Relaxed surfaces of TiGe2 (Fddd)

Miller indices refer to the conventional cell with roughly a = 8.5 Å, b = 5.0 Å, c = 8.7 Å. A slab's termination, or an adsorbate's site, needn't be the most stable one. Unless it was free, the lattice is the bulk crystal's, which may come from another functional.

A (311) slab (20 Ge and 10 Ti atoms), relaxed in PBEsol:
30
Lattice="5.0296 0 0 -1.3126 7.7745 0 0 0 24.8245" pbc="T T F"
Ge 3.719 4.622 7.298
Ge 2.432 2.156 7.372
Ti -0.017 7.285 7.565
Ge 2.491 7.772 7.693
Ge 1.204 5.015 7.955
Ti -0.044 2.444 8.066
Ge 3.685 6.218 9.661
Ge 1.3 1.045 9.761
Ti 2.471 3.611 9.765
Ge 3.791 1.412 10.322
Ge -0.048 4.041 10.308
Ti 1.193 6.581 10.293
Ge 1.227 2.607 12.135
Ge 2.478 5.178 12.099
Ti -1.302 7.767 12.094
Ge 2.527 0.374 12.689
Ti 3.743 2.989 12.73
Ge -0.037 5.578 12.726
Ge -0.037 1.569 14.503
Ti 1.248 4.175 14.532
Ge 2.489 6.715 14.516
Ge 2.453 1.936 15.063
Ti -0.029 7.145 15.059
Ge 3.786 4.537 15.163
Ti 3.798 0.537 16.758
Ge 1.238 5.741 16.87
Ge -0.05 2.984 17.132
Ti 2.458 3.47 17.259
Ge 1.321 0.825 17.453
Ge 3.752 6.133 17.526

A (111) slab (16 Ge and 8 Ti atoms), relaxed in PBEsol:
24
Lattice="4.9402 0 0 -1.2614 4.8688 0 0 0 29.8201" pbc="T T F"
Ge 3.786 2.575 7.58
Ge 2.337 0.447 8.196
Ti 1.24 2.815 8.678
Ti 3.662 4.868 9.521
Ge 3.682 2.251 10.028
Ge 1.227 4.266 10.823
Ge 1.219 1.64 11.193
Ge 3.702 3.623 12.2
Ti 3.71 1.007 12.485
Ti 1.266 2.96 13.458
Ge 1.302 0.376 13.788
Ge 3.762 2.333 14.734
Ge 2.493 4.598 15.086
Ge 1.273 1.685 16.032
Ti 0.048 3.97 16.362
Ti 3.806 1.054 17.335
Ge 2.553 3.307 17.62
Ge 1.357 0.421 18.627
Ge 0.087 2.664 18.997
Ge 2.573 4.679 19.793
Ti 2.592 2.062 20.299
Ti 0.074 4.115 21.142
Ge 0.238 1.614 21.624
Ge 2.468 4.355 22.24

A (100) slab (16 Ge and 8 Ti atoms), relaxed in PBEsol:
24
Lattice="4.9926 0 0 -2.4963 4.3663 0 0 0 31.0139" pbc="T T F"
Ge -1.248 2.183 7.464
Ti 2.496 0 8.189
Ge 1.248 2.183 8.613
Ge 0 0 9.302
Ti -1.248 2.183 10.239
Ge 2.496 0 10.901
Ge 1.248 2.183 11.569
Ti 0 0 12.255
Ge -1.248 2.183 13.015
Ge 2.496 0 13.746
Ti 1.248 2.183 14.452
Ge 0 0 15.13
Ge -1.248 2.183 15.884
Ti 2.496 0 16.562
Ge 1.248 2.183 17.268
Ge 0 0 17.999
Ti -1.248 2.183 18.759
Ge 2.496 0 19.445
Ge 1.248 2.183 20.113
Ti 0 0 20.775
Ge -1.248 2.183 21.712
Ge 2.496 0 22.401
Ti 1.248 2.183 22.825
Ge 0 0 23.55

A (001) slab (16 Ge and 8 Ti atoms), relaxed in PBEsol:
24
Lattice="4.9402 0 0 -2.4175 4.3083 0 0 0 29.9822" pbc="T T F"
Ge 0.054 1.488 7.237
Ge 2.469 2.82 7.237
Ti 2.47 0 7.401
Ge 3.739 0.746 9.492
Ge -1.216 3.563 9.492
Ti 1.261 2.154 9.555
Ge 1.239 0.716 11.716
Ti -1.209 2.154 11.72
Ge 1.284 3.592 11.716
Ti 0 0 13.903
Ge 2.497 1.43 13.896
Ge 0.026 2.878 13.896
Ti 2.47 0 16.079
Ge 0.027 1.43 16.086
Ge 2.496 2.878 16.086
Ge 3.709 0.716 18.266
Ti 1.261 2.154 18.263
Ge -1.186 3.592 18.266
Ti -1.209 2.154 20.428
Ge 1.269 0.746 20.49
Ge 1.254 3.563 20.49
Ti 0 0 22.581
Ge 2.524 1.488 22.745
Ge -0.001 2.82 22.745
